Relaxed structures from a DFT study of C on B's site in free-standing monolayer h-BN

They can include metastable forms and reference structures, such as a clean host or a free molecule. Learned potentials proposed many of the starting structures, and made any amorphous part.

A slab (B80CN81, charge -1, net moment 2 μB), relaxed in r2SCAN+rVV10:
162
Lattice="22.4948 0 0 -11.2474 19.4811 0 0 0 16" pbc="T T F"
N -1.249 7.933 7.85
N 1.249 7.933 7.849
B -2.499 8.656 7.849
B 0 8.656 7.842
B 2.499 8.656 7.847
N -2.499 10.1 7.838
N 0 10.099 7.831
N 2.5 10.1 7.836
B -3.749 10.822 7.844
B -1.25 10.822 7.83
B 1.25 10.822 7.829
B 3.749 10.822 7.841
N -3.75 12.266 7.84
N -1.25 12.265 7.825
N 1.25 12.265 7.823
N 3.75 12.266 7.837
B -2.5 12.987 7.832
B 0 12.987 7.823
B 2.5 12.988 7.83
B 5 12.989 7.85
N -2.501 14.431 7.832
N 0 14.431 7.824
N 2.501 14.431 7.831
B -3.751 15.153 7.845
B -1.25 15.152 7.83
B 1.251 15.152 7.829
B 3.751 15.153 7.843
N -1.251 16.596 7.836
N 1.251 16.596 7.835
N 3.753 16.596 7.85
B -2.501 17.317 7.848
B 0 17.317 7.84
B 2.502 17.317 7.847
N 0 18.76 7.849
B 4.988 0 7.9
B 7.493 0 7.872
B 9.996 0 7.857
B 12.499 0 7.857
B 15.002 0 7.871
B 17.507 0 7.9
N 4.995 1.442 7.912
N 7.495 1.442 7.88
N 9.997 1.442 7.866
N 12.498 1.443 7.866
N 15 1.442 7.88
N 17.5 1.442 7.912
B 3.746 2.163 7.932
B 6.246 2.163 7.895
B 8.747 2.164 7.875
B 11.248 2.164 7.869
B 13.748 2.164 7.875
B 16.249 2.163 7.895
B 18.749 2.163 7.932
N -1.242 3.591 7.909
N 1.242 3.591 7.908
N 3.746 3.604 7.911
N 6.246 3.606 7.893
N 8.747 3.607 7.88
N 11.248 3.607 7.875
N 13.748 3.607 7.88
N 16.249 3.606 7.894
N 18.749 3.604 7.912
B -2.494 4.319 7.899
B 0 4.322 7.897
B 2.494 4.319 7.899
B 4.996 4.327 7.895
B 7.497 4.328 7.884
B 9.997 4.328 7.879
B 12.498 4.328 7.879
B 14.998 4.328 7.885
B 17.498 4.327 7.896
N -2.496 5.764 7.878
N 0 5.765 7.874
N 2.496 5.764 7.877
N 4.997 5.77 7.88
N 7.497 5.771 7.881
N 9.997 5.772 7.881
N 12.498 5.772 7.881
N 14.998 5.771 7.882
N 17.498 5.77 7.882
B -3.746 6.489 7.873
B -1.249 6.489 7.867
B 1.249 6.489 7.866
B 3.746 6.489 7.872
B 6.247 6.492 7.877
B 8.748 6.493 7.88
B 11.248 6.493 7.882
B 13.748 6.493 7.881
B 16.248 6.492 7.878
N -3.748 7.933 7.86
N 3.748 7.933 7.857
N 6.248 7.936 7.869
N 8.748 7.937 7.879
N 11.248 7.937 7.884
N 13.747 7.937 7.88
N 16.247 7.936 7.871
B -4.998 8.657 7.862
B 4.998 8.657 7.859
B 7.498 8.658 7.873
B 9.998 8.658 7.884
B 12.497 8.658 7.884
B 14.997 8.658 7.875
N -4.999 10.101 7.855
N 4.999 10.101 7.852
N 7.499 10.102 7.872
N 9.998 10.102 7.887
N 12.497 10.102 7.888
N 14.996 10.102 7.874
B -6.249 10.824 7.864
B 6.249 10.824 7.862
B 8.748 10.824 7.882
B 11.247 10.824 7.893
B 13.747 10.824 7.884
N -6.251 12.268 7.864
N 6.251 12.268 7.861
N 8.749 12.268 7.888
N 11.248 12.268 7.903
N 13.746 12.268 7.89
B -7.5 12.992 7.88
B -5 12.989 7.853
B 7.501 12.992 7.878
B 9.998 12.99 7.904
B 12.497 12.99 7.905
N -7.503 14.437 7.885
N -5.002 14.433 7.854
N 5.002 14.433 7.852
N 7.503 14.437 7.883
N 9.999 14.435 7.919
N 12.496 14.435 7.92
B -8.753 15.162 7.907
B -6.252 15.155 7.873
B 6.252 15.155 7.87
B 8.753 15.162 7.905
B 11.247 15.155 7.94
N -8.758 16.61 7.914
N -6.254 16.598 7.879
N -3.753 16.596 7.851
N 6.254 16.598 7.877
N 8.758 16.61 7.913
B -7.505 17.32 7.901
B -5.003 17.318 7.869
B 5.003 17.318 7.868
B 7.505 17.32 7.899
N -7.516 18.761 7.911
N -5.007 18.76 7.879
N -2.503 18.76 7.857
N 2.503 18.76 7.856
N 5.008 18.76 7.878
N 7.516 18.761 7.91
B 2.481 0.004 7.952
B 20.014 0.004 7.951
N 0 1.403 7.985
N 2.497 1.442 7.967
N 19.998 1.442 7.967
B 1.244 2.147 7.95
B 21.251 2.147 7.95
N 11.247 16.597 7.973
B 10.01 17.33 7.954
B 12.484 17.33 7.955
N -10.033 18.779 7.987
N 10.032 18.78 7.986
C 0 0 8.177

A slab (B80CN81, charge -1), relaxed in HSE06:
162
Lattice="22.4557 0 0 -11.2278 19.4472 0 0 0 16" pbc="T T F"
B 0 8.639 7.645
N -2.495 10.083 7.642
N 0 10.083 7.634
N 2.495 10.083 7.641
B -3.742 10.804 7.647
B -1.247 10.803 7.634
B 1.247 10.803 7.634
B 3.742 10.804 7.647
N -3.743 12.245 7.642
N -1.248 12.245 7.629
N 1.248 12.245 7.629
N 3.743 12.245 7.641
B -2.496 12.966 7.634
B 0 12.965 7.628
B 2.496 12.966 7.634
N -2.496 14.406 7.635
N 0 14.405 7.629
N 2.496 14.406 7.634
B -3.746 15.128 7.645
B -1.249 15.126 7.634
B 1.249 15.126 7.634
B 3.746 15.128 7.644
N -1.248 16.566 7.642
N 1.248 16.566 7.642
B 0 17.286 7.647
B 9.977 -0.002 7.67
B 12.479 -0.002 7.669
N 4.984 1.438 7.749
N 7.481 1.439 7.699
N 9.979 1.439 7.682
N 12.477 1.439 7.682
N 14.974 1.439 7.699
N 17.471 1.438 7.749
B 6.226 2.155 7.724
B 8.727 2.158 7.694
B 11.228 2.158 7.686
B 13.728 2.158 7.694
B 16.23 2.155 7.724
N -1.238 3.585 7.728
N 1.238 3.585 7.728
N 3.737 3.598 7.748
N 6.234 3.599 7.723
N 8.731 3.6 7.701
N 11.228 3.6 7.695
N 13.725 3.6 7.701
N 16.222 3.599 7.723
N 18.718 3.598 7.749
B -2.481 4.304 7.722
B 0 4.307 7.711
B 2.481 4.304 7.721
B 4.979 4.314 7.723
B 7.478 4.318 7.709
B 9.978 4.319 7.699
B 12.478 4.319 7.699
B 14.977 4.318 7.709
B 17.477 4.314 7.724
N -2.49 5.755 7.687
N 0 5.758 7.676
N 2.49 5.755 7.686
N 4.987 5.76 7.698
N 7.483 5.761 7.701
N 9.979 5.762 7.7
N 12.476 5.762 7.7
N 14.973 5.761 7.701
N 17.469 5.76 7.699
B -3.735 6.474 7.684
B -1.244 6.474 7.67
B 1.244 6.474 7.67
B 3.735 6.474 7.684
B 6.232 6.479 7.694
B 8.73 6.482 7.698
B 11.228 6.482 7.7
B 13.726 6.482 7.699
B 16.224 6.479 7.694
N -3.74 7.92 7.666
N -1.247 7.921 7.652
N 1.247 7.921 7.651
N 3.74 7.92 7.666
N 6.236 7.922 7.681
N 8.732 7.924 7.694
N 11.228 7.924 7.7
N 13.724 7.924 7.695
N 16.22 7.922 7.682
B -4.987 8.641 7.669
B -2.493 8.64 7.653
B 2.493 8.64 7.652
B 4.987 8.641 7.668
B 7.483 8.644 7.686
B 9.98 8.646 7.698
B 12.476 8.646 7.698
B 14.973 8.644 7.686
N -4.99 10.084 7.66
N 4.99 10.084 7.659
N 7.485 10.086 7.681
N 9.98 10.086 7.701
N 12.476 10.086 7.701
N 14.971 10.086 7.682
B -6.238 10.808 7.669
B 6.238 10.808 7.668
B 8.733 10.81 7.693
B 11.228 10.812 7.708
B 13.723 10.81 7.694
N -6.239 12.248 7.666
N 6.239 12.248 7.665
N 8.733 12.249 7.698
N 11.228 12.249 7.723
N 13.723 12.249 7.699
B -7.488 12.975 7.684
B -4.992 12.968 7.652
B 4.992 12.968 7.652
B 7.489 12.975 7.683
B 9.981 12.978 7.723
B 12.475 12.978 7.723
N -7.489 14.413 7.687
N -4.992 14.407 7.652
N 4.992 14.407 7.651
N 7.489 14.413 7.686
N 9.981 14.412 7.748
N 12.475 14.412 7.748
B -8.741 15.147 7.721
B -6.243 15.132 7.67
B 6.243 15.132 7.669
B 8.741 15.147 7.721
N -8.742 16.582 7.728
N -6.241 16.568 7.677
N -3.745 16.567 7.652
N 3.745 16.567 7.651
N 6.241 16.568 7.676
N 8.742 16.582 7.728
B -7.498 17.294 7.711
B -4.999 17.288 7.67
B -2.499 17.286 7.653
B 2.499 17.286 7.652
B 4.999 17.288 7.669
B 7.498 17.294 7.71
N -7.504 18.727 7.728
N -4.999 18.726 7.687
N -2.499 18.726 7.667
N 0 18.726 7.66
N 2.499 18.726 7.666
N 4.999 18.726 7.687
N 7.504 18.727 7.728
B -6.26 19.444 7.722
B -3.753 19.445 7.685
B 3.753 19.445 7.684
B 6.26 19.444 7.721
B -1.221 2.127 7.815
B 1.221 2.127 7.815
B 3.724 2.15 7.793
B 18.732 2.15 7.793
B 11.228 15.147 7.792
B -9.997 17.326 7.815
B 9.997 17.326 7.815
B -8.776 19.441 7.815
B 8.776 19.441 7.815
N 0 1.396 7.904
N 2.492 1.439 7.861
N 19.964 1.439 7.861
N 11.228 16.569 7.861
N -10.019 18.749 7.904
N 10.019 18.749 7.904
C 0 0 8.372

A slab (B80CN81, charge -2, net moment 1 μB), relaxed in r2SCAN+rVV10:
162
Lattice="22.4948 0 0 -11.2474 19.4811 0 0 0 16" pbc="T T F"
B 0 8.655 7.646
N -2.499 10.1 7.643
N 0 10.1 7.634
N 2.499 10.1 7.643
B -3.749 10.823 7.65
B -1.249 10.822 7.635
B 1.25 10.822 7.635
B 3.749 10.823 7.65
N -3.75 12.266 7.642
N -1.25 12.266 7.627
N 1.25 12.266 7.627
N 3.75 12.266 7.642
B -2.5 12.988 7.633
B 0 12.987 7.626
B 2.5 12.988 7.633
N -5 14.432 7.649
N -2.5 14.431 7.63
N 0 14.43 7.624
N 2.5 14.431 7.63
N 5.001 14.432 7.649
B -3.751 15.153 7.64
B -1.25 15.152 7.629
B 1.251 15.152 7.629
B 3.752 15.153 7.641
N -3.751 16.595 7.644
N -1.25 16.595 7.633
N 1.251 16.595 7.633
N 3.752 16.595 7.645
B -2.502 17.316 7.645
B 0 17.316 7.639
B 2.503 17.316 7.645
B 9.995 -0.001 7.661
B 12.5 -0.001 7.661
N 4.994 1.44 7.746
N 7.495 1.441 7.693
N 9.996 1.442 7.675
N 12.499 1.442 7.675
N 15 1.441 7.693
N 17.501 1.44 7.746
B 6.239 2.159 7.72
B 8.744 2.162 7.69
B 11.248 2.163 7.682
B 13.751 2.162 7.69
B 16.257 2.159 7.72
N -1.241 3.591 7.727
N 1.241 3.591 7.727
N 3.744 3.604 7.749
N 6.245 3.605 7.722
N 8.746 3.606 7.7
N 11.248 3.606 7.693
N 13.749 3.606 7.7
N 16.25 3.605 7.722
N 18.751 3.604 7.749
B -2.486 4.312 7.722
B 0 4.315 7.71
B 2.486 4.312 7.722
B 4.99 4.323 7.724
B 7.493 4.326 7.709
B 9.996 4.328 7.7
B 12.499 4.328 7.7
B 15.002 4.326 7.709
B 17.505 4.323 7.724
N -2.495 5.764 7.687
N 0 5.767 7.676
N 2.495 5.764 7.687
N 4.996 5.77 7.701
N 7.496 5.771 7.704
N 9.997 5.772 7.704
N 12.498 5.772 7.704
N 14.999 5.771 7.704
N 17.499 5.77 7.7
B -3.743 6.487 7.686
B -1.247 6.487 7.67
B 1.247 6.487 7.67
B 3.743 6.487 7.686
B 6.244 6.491 7.698
B 8.746 6.493 7.704
B 11.248 6.494 7.706
B 13.749 6.493 7.704
B 16.251 6.491 7.698
N -3.747 7.934 7.668
N -1.249 7.934 7.652
N 1.249 7.934 7.652
N 3.747 7.934 7.668
N 6.247 7.936 7.687
N 8.747 7.937 7.702
N 11.248 7.937 7.709
N 13.748 7.937 7.702
N 16.248 7.936 7.687
B -4.996 8.657 7.674
B -2.498 8.656 7.654
B 2.498 8.656 7.655
B 4.997 8.657 7.674
B 7.497 8.659 7.694
B 9.997 8.66 7.708
B 12.498 8.66 7.708
B 14.998 8.659 7.694
N -4.998 10.101 7.663
N 4.999 10.101 7.664
N 7.498 10.103 7.689
N 9.998 10.103 7.711
N 12.497 10.103 7.711
N 14.997 10.103 7.689
B -6.249 10.825 7.675
B 6.249 10.825 7.675
B 8.748 10.828 7.703
B 11.248 10.829 7.719
B 13.747 10.828 7.703
N -6.25 12.269 7.67
N 6.25 12.269 7.67
N 8.749 12.27 7.706
N 11.248 12.27 7.732
N 13.747 12.27 7.706
B -7.501 12.996 7.689
B -5 12.99 7.654
B 5 12.99 7.654
B 7.501 12.996 7.689
B 9.999 12.998 7.731
B 12.497 12.998 7.731
N -7.502 14.438 7.689
N 7.503 14.438 7.689
B -8.756 15.171 7.724
B -6.253 15.158 7.668
B 6.253 15.158 7.669
B 8.756 15.171 7.724
N -8.758 16.611 7.727
N -6.253 16.597 7.672
N 6.253 16.597 7.673
N 8.758 16.611 7.727
B -7.51 17.323 7.708
B -5.006 17.317 7.664
B 5.006 17.317 7.664
B 7.51 17.323 7.708
N -7.517 18.76 7.724
N -5.008 18.759 7.68
N -2.503 18.759 7.657
N 0 18.759 7.65
N 2.503 18.759 7.657
N 5.008 18.759 7.681
N 7.517 18.76 7.725
B -6.269 19.478 7.718
B -3.758 19.479 7.677
B 3.758 19.479 7.678
B 6.27 19.478 7.718
B -1.225 2.131 7.813
B 1.226 2.131 7.813
B 3.732 2.155 7.794
B 18.763 2.155 7.794
N 9.998 14.436 7.754
N 12.497 14.436 7.754
B 11.248 15.171 7.799
B -10.014 17.354 7.813
B 10.014 17.354 7.814
B -8.789 19.476 7.812
B 8.789 19.476 7.812
N 0 1.4 7.901
N 2.497 1.441 7.864
N 19.998 1.441 7.865
N 11.248 16.598 7.866
N -10.035 18.781 7.901
N 10.035 18.781 7.901
C 0 0 8.376

A slab (B80CN81, charge +1), relaxed in rev-vdW-DF2:
162
Lattice="22.5838 0 0 -11.2919 19.5581 0 0 0 16" pbc="T T F"
C 0 0 7.966
B 2.505 0.019 7.98
B 5.013 0.004 7.999
B 7.525 0.002 8.013
B 10.036 0.001 8.011
B 12.547 0.001 7.995
B 15.059 0.002 7.974
B 17.571 0.004 7.96
B 20.079 0.019 7.958
N 0 1.374 7.968
N 2.508 1.448 7.982
N 5.015 1.449 7.999
N 7.525 1.449 8.01
N 10.036 1.449 8.007
N 12.547 1.449 7.991
N 15.058 1.449 7.971
N 17.569 1.449 7.959
N 20.076 1.448 7.959
B 1.269 2.16 7.978
B 3.777 2.181 7.993
B 6.278 2.176 8.006
B 8.784 2.174 8.01
B 11.292 2.174 8
B 13.799 2.174 7.981
B 16.306 2.176 7.966
B 18.807 2.181 7.961
B 21.315 2.16 7.966
N -1.247 3.594 7.974
N 1.247 3.594 7.985
N 3.762 3.618 7.998
N 6.272 3.621 8.009
N 8.782 3.622 8.01
N 11.292 3.622 8
N 13.802 3.622 7.984
N 16.312 3.621 7.971
N 18.822 3.618 7.967
B 0 4.339 7.986
B 2.51 4.339 7.997
B 5.023 4.349 8.007
B 7.531 4.348 8.012
B 10.038 4.347 8.007
B 12.546 4.347 7.994
B 15.053 4.348 7.981
B 17.56 4.349 7.974
B 20.074 4.339 7.977
N -2.506 5.782 7.991
N 0 5.779 7.999
N 2.506 5.782 8.007
N 5.018 5.792 8.014
N 7.528 5.795 8.014
N 10.037 5.795 8.008
N 12.547 5.795 7.998
N 15.056 5.795 7.99
N 17.566 5.792 7.987
B -3.764 6.516 7.996
B -1.255 6.514 8.003
B 1.255 6.514 8.01
B 3.764 6.516 8.015
B 6.275 6.52 8.016
B 8.784 6.52 8.012
B 11.292 6.519 8.004
B 13.8 6.52 7.997
B 16.308 6.52 7.994
N -3.763 7.963 8.012
N -1.254 7.959 8.019
N 1.254 7.959 8.022
N 3.763 7.963 8.022
N 6.273 7.967 8.017
N 8.783 7.968 8.011
N 11.292 7.968 8.005
N 13.801 7.968 8.003
N 16.311 7.967 8.006
B -5.019 8.691 8.015
B -2.51 8.69 8.022
B 0 8.689 8.026
B 2.509 8.69 8.025
B 5.019 8.691 8.019
B 7.529 8.692 8.012
B 10.038 8.691 8.006
B 12.546 8.691 8.004
B 15.055 8.692 8.007
N -5.02 10.141 8.025
N -2.51 10.138 8.035
N 0 10.137 8.036
N 2.51 10.138 8.03
N 5.02 10.141 8.018
N 7.529 10.142 8.006
N 10.037 10.142 8
N 12.546 10.142 8.002
N 15.055 10.142 8.012
B -6.275 10.866 8.02
B -3.765 10.865 8.033
B -1.255 10.864 8.038
B 1.255 10.864 8.034
B 3.765 10.865 8.022
B 6.274 10.866 8.008
B 8.783 10.863 7.998
B 11.292 10.862 7.997
B 13.801 10.863 8.006
N -6.278 12.318 8.022
N -3.767 12.315 8.038
N -1.256 12.314 8.042
N 1.256 12.314 8.035
N 3.767 12.316 8.017
N 6.277 12.318 7.999
N 8.784 12.316 7.987
N 11.292 12.316 7.988
N 13.799 12.316 8.002
B -7.531 13.04 8.009
B -5.021 13.04 8.029
B -2.511 13.039 8.04
B 0 13.039 8.038
B 2.511 13.039 8.023
B 5.021 13.04 8.003
B 7.531 13.04 7.986
B 10.037 13.033 7.981
B 12.547 13.033 7.99
N -7.537 14.497 8.004
N -5.026 14.492 8.027
N -2.513 14.49 8.038
N 0 14.489 8.033
N 2.513 14.49 8.015
N 5.026 14.492 7.992
N 7.537 14.497 7.974
N 10.039 14.491 7.97
N 12.544 14.491 7.982
B -6.278 15.214 8.013
B -3.767 15.214 8.031
B -1.256 15.213 8.033
B 1.256 15.213 8.02
B 3.767 15.214 7.998
B 6.278 15.214 7.977
B 8.789 15.215 7.967
B 11.292 15.197 7.971
B 13.795 15.215 7.989
N -8.802 16.681 7.983
N -6.287 16.669 8.007
N -3.772 16.665 8.025
N -1.257 16.663 8.026
N 1.257 16.663 8.011
N 3.772 16.665 7.987
N 6.287 16.669 7.968
N 8.802 16.681 7.96
N 11.292 16.662 7.965
B -7.535 17.389 7.993
B -5.023 17.388 8.014
B -2.512 17.387 8.023
B 0 17.386 8.015
B 2.512 17.386 7.995
B 5.023 17.388 7.973
B 7.535 17.389 7.961
B 10.056 17.379 7.961
B 12.528 17.379 7.973
N -7.556 18.841 7.989
N -5.032 18.837 8.009
N -2.515 18.836 8.017
N 0 18.835 8.008
N 2.515 18.836 7.986
N 5.031 18.837 7.966
N 7.556 18.841 7.958
N -10.102 18.871 7.971
N 10.102 18.871 7.96

A slab (B80CN81, net moment 1 μB), relaxed in rev-vdW-DF2:
162
Lattice="22.5838 0 0 -11.2919 19.5581 0 0 0 16" pbc="T T F"
B 10.035 0 7.846
B 12.548 0 7.844
N 12.548 1.448 7.845
N 0 18.834 7.841
B 5.007 0 7.914
B 7.522 0 7.872
B 15.062 -0.001 7.867
B 17.577 -0.001 7.908
N 5.014 1.447 7.926
N 7.525 1.448 7.879
N 10.036 1.448 7.85
N 15.059 1.448 7.866
N 17.569 1.447 7.91
B 6.27 2.171 7.908
B 8.781 2.172 7.87
B 11.292 2.172 7.852
B 13.803 2.172 7.858
B 16.314 2.171 7.888
B 18.823 2.171 7.94
N -1.246 3.606 7.95
N 6.271 3.62 7.921
N 8.781 3.621 7.886
N 11.292 3.621 7.866
N 13.803 3.621 7.869
N 16.313 3.62 7.894
N 18.823 3.619 7.93
B -2.503 4.336 7.938
B 5.016 4.344 7.942
B 7.526 4.345 7.912
B 10.037 4.346 7.885
B 12.547 4.346 7.875
B 15.058 4.345 7.886
B 17.568 4.344 7.912
N -2.506 5.787 7.935
N 7.527 5.794 7.93
N 10.037 5.795 7.908
N 12.547 5.795 7.895
N 15.057 5.794 7.898
N 17.567 5.793 7.915
B -3.761 6.515 7.926
B -1.253 6.515 7.942
B 6.272 6.518 7.948
B 8.782 6.519 7.929
B 11.292 6.519 7.912
B 13.802 6.519 7.905
B 16.312 6.518 7.911
N -3.763 7.965 7.927
N -1.254 7.965 7.94
N 8.782 7.968 7.949
N 11.292 7.968 7.934
N 13.802 7.968 7.923
N 16.311 7.967 7.92
B -5.017 8.691 7.925
B -2.509 8.69 7.931
B 0 8.69 7.944
B 12.547 8.693 7.937
B 15.056 8.693 7.927
N -5.019 10.141 7.926
N -2.509 10.14 7.926
N 0 10.14 7.936
N 15.056 10.142 7.937
B -6.274 10.867 7.931
B -3.764 10.866 7.922
B -1.255 10.865 7.924
B 1.255 10.865 7.937
B 13.801 10.867 7.95
N -6.275 12.317 7.93
N -3.765 12.315 7.912
N -1.255 12.314 7.909
N 1.255 12.314 7.921
N 3.765 12.315 7.942
B -7.53 13.044 7.942
B -5.02 13.041 7.916
B -2.51 13.039 7.902
B 0 13.039 7.904
B 2.51 13.039 7.922
B 5.02 13.041 7.946
N -7.533 14.495 7.939
N -5.022 14.49 7.905
N -2.511 14.488 7.885
N 0 14.488 7.884
N 2.511 14.488 7.901
N 5.021 14.49 7.93
B -6.277 15.215 7.917
B -3.766 15.213 7.887
B -1.255 15.212 7.874
B 1.255 15.212 7.881
B 3.766 15.213 7.905
B 6.277 15.215 7.938
N -6.279 16.664 7.91
N -3.768 16.662 7.875
N -1.256 16.661 7.857
N 1.256 16.661 7.861
N 3.767 16.662 7.886
N 6.279 16.664 7.923
B -7.534 17.389 7.93
B -5.024 17.386 7.889
B -2.512 17.385 7.86
B 0 17.385 7.851
B 2.512 17.385 7.865
B 5.023 17.386 7.897
B 7.534 17.388 7.938
N -7.546 18.835 7.931
N -5.028 18.835 7.888
N -2.513 18.834 7.854
N 2.513 18.834 7.853
N 5.028 18.834 7.886
N 7.546 18.835 7.93
B 2.491 0.004 7.967
B 20.093 0.004 7.964
N 0 1.405 8.007
N 2.508 1.448 7.986
N 20.076 1.448 7.975
B 1.249 2.155 7.979
B 3.76 2.171 7.957
B 21.335 2.155 7.971
N 1.247 3.606 7.959
N 3.761 3.619 7.954
B 0 4.339 7.954
B 2.503 4.336 7.958
N 0 5.789 7.951
N 2.506 5.787 7.958
N 5.017 5.793 7.951
B 1.253 6.515 7.955
B 3.761 6.515 7.958
N 1.254 7.965 7.954
N 3.763 7.965 7.962
N 6.272 7.967 7.96
B 2.509 8.69 7.957
B 5.017 8.691 7.964
B 7.527 8.693 7.961
B 10.037 8.693 7.951
N 2.509 10.14 7.951
N 5.019 10.141 7.966
N 7.528 10.142 7.972
N 10.037 10.142 7.968
N 12.547 10.143 7.954
B 3.764 10.866 7.954
B 6.274 10.867 7.969
B 8.783 10.867 7.974
B 11.292 10.868 7.969
N 6.275 12.317 7.965
N 8.783 12.317 7.98
N 11.292 12.317 7.98
N 13.8 12.317 7.957
B 7.53 13.044 7.97
B 10.038 13.042 7.984
B 12.546 13.042 7.973
N 7.533 14.495 7.961
N 10.038 14.492 7.988
N 12.546 14.492 7.979
B -8.788 15.222 7.957
B 8.788 15.222 7.971
B 11.292 15.216 7.995
N -8.793 16.676 7.952
N 8.793 16.676 7.961
N 11.292 16.663 8.01
B 10.05 17.399 7.986
B 12.534 17.399 7.983
N -10.075 18.856 8.004
N 10.075 18.856 8.005
C 0 0 8.159

A slab (B80CN81, charge -1), relaxed in rev-vdW-DF2:
162
Lattice="22.5838 0 0 -11.2919 19.5581 0 0 0 16" pbc="T T F"
B 10.034 -0.002 7.744
B 12.55 -0.002 7.743
N 0 5.79 7.748
B -1.252 6.512 7.738
B 1.252 6.512 7.739
N -3.762 7.965 7.732
N -1.254 7.966 7.72
N 1.254 7.966 7.72
N 3.762 7.965 7.733
N 6.271 7.968 7.748
N 16.312 7.968 7.747
B -5.016 8.691 7.733
B -2.507 8.689 7.719
B 0 8.689 7.713
B 2.507 8.689 7.72
B 5.016 8.691 7.735
B 15.058 8.694 7.75
N -5.018 10.142 7.724
N -2.509 10.141 7.706
N 0 10.141 7.699
N 2.509 10.141 7.707
N 5.018 10.142 7.725
N 7.527 10.143 7.746
N 15.056 10.143 7.745
B -6.273 10.869 7.733
B -3.764 10.866 7.712
B -1.254 10.865 7.698
B 1.254 10.865 7.698
B 3.764 10.866 7.713
B 6.273 10.869 7.734
N -6.275 12.318 7.732
N -3.764 12.315 7.707
N -1.255 12.314 7.694
N 1.255 12.314 7.694
N 3.764 12.315 7.708
N 6.275 12.318 7.732
B -5.021 13.042 7.72
B -2.51 13.04 7.7
B 0 13.039 7.695
B 2.51 13.04 7.7
B 5.02 13.042 7.72
N -5.02 14.489 7.723
N -2.51 14.488 7.703
N 0 14.488 7.697
N 2.51 14.488 7.703
N 5.02 14.489 7.722
B -6.278 15.218 7.741
B -3.767 15.214 7.718
B -1.256 15.212 7.703
B 1.256 15.212 7.703
B 3.767 15.214 7.717
B 6.278 15.218 7.74
N -3.766 16.661 7.727
N -1.255 16.661 7.714
N 1.255 16.661 7.714
N 3.766 16.661 7.726
B -5.027 17.386 7.745
B -2.513 17.385 7.728
B 0 17.385 7.721
B 2.513 17.385 7.726
B 5.027 17.386 7.743
N -2.513 18.833 7.742
N 0 18.833 7.735
N 2.513 18.833 7.741
N 5.014 1.446 7.817
N 7.524 1.447 7.775
N 10.036 1.447 7.757
N 12.548 1.447 7.756
N 15.06 1.447 7.772
N 17.57 1.446 7.814
B 6.263 2.168 7.793
B 8.778 2.17 7.769
B 11.292 2.171 7.76
B 13.806 2.17 7.767
B 16.321 2.168 7.791
N -1.245 3.605 7.796
N 1.245 3.605 7.797
N 3.759 3.619 7.814
N 6.27 3.62 7.795
N 8.781 3.621 7.773
N 11.292 3.621 7.766
N 13.803 3.621 7.771
N 16.314 3.62 7.792
N 18.825 3.619 7.812
B -2.497 4.33 7.79
B 0 4.333 7.784
B 2.497 4.33 7.792
B 5.009 4.34 7.79
B 7.522 4.343 7.78
B 10.035 4.344 7.768
B 12.549 4.344 7.767
B 15.062 4.343 7.778
B 17.575 4.34 7.788
N -2.504 5.787 7.757
N 2.504 5.787 7.758
N 5.015 5.793 7.768
N 7.526 5.794 7.769
N 10.036 5.795 7.768
N 12.547 5.795 7.767
N 15.058 5.794 7.767
N 17.569 5.793 7.766
B -3.757 6.512 7.752
B 3.757 6.512 7.754
B 6.268 6.517 7.762
B 8.78 6.519 7.765
B 11.292 6.52 7.767
B 13.804 6.519 7.763
B 16.316 6.517 7.76
N 8.781 7.969 7.76
N 11.292 7.969 7.764
N 13.802 7.969 7.759
B 7.526 8.694 7.751
B 10.037 8.695 7.761
B 12.547 8.695 7.761
N 10.037 10.144 7.763
N 12.547 10.144 7.763
B 8.783 10.871 7.758
B 11.292 10.873 7.772
B 13.801 10.872 7.757
N 8.783 12.319 7.763
N 11.292 12.319 7.785
N 13.801 12.319 7.763
B -7.531 13.048 7.751
B 7.531 13.048 7.751
B 10.038 13.05 7.783
B 12.546 13.05 7.783
N -7.532 14.496 7.757
N 7.532 14.496 7.757
N 10.038 14.493 7.808
N 12.546 14.493 7.808
B -8.79 15.231 7.789
B 8.79 15.231 7.789
N -8.792 16.677 7.796
N -6.277 16.663 7.752
N 6.277 16.663 7.751
N 8.792 16.677 7.796
B -7.539 17.392 7.787
B 7.539 17.392 7.785
N -7.547 18.834 7.8
N -5.028 18.833 7.765
N 5.028 18.833 7.762
N 7.547 18.834 7.798
B -6.294 19.555 7.796
B -3.774 19.556 7.761
B 3.774 19.556 7.759
B 6.294 19.555 7.794
B 2.474 -0.002 7.857
B 20.11 -0.002 7.856
N 0 1.402 7.931
N 2.507 1.448 7.911
N 20.076 1.448 7.91
B -1.235 2.143 7.855
B 1.235 2.143 7.855
B 3.749 2.165 7.859
B 18.834 2.165 7.856
B 11.292 15.229 7.852
N 11.292 16.663 7.906
B -10.054 17.417 7.854
B 10.054 17.417 7.854
N -10.078 18.857 7.933
N 10.078 18.857 7.932
C 0 0 8.306
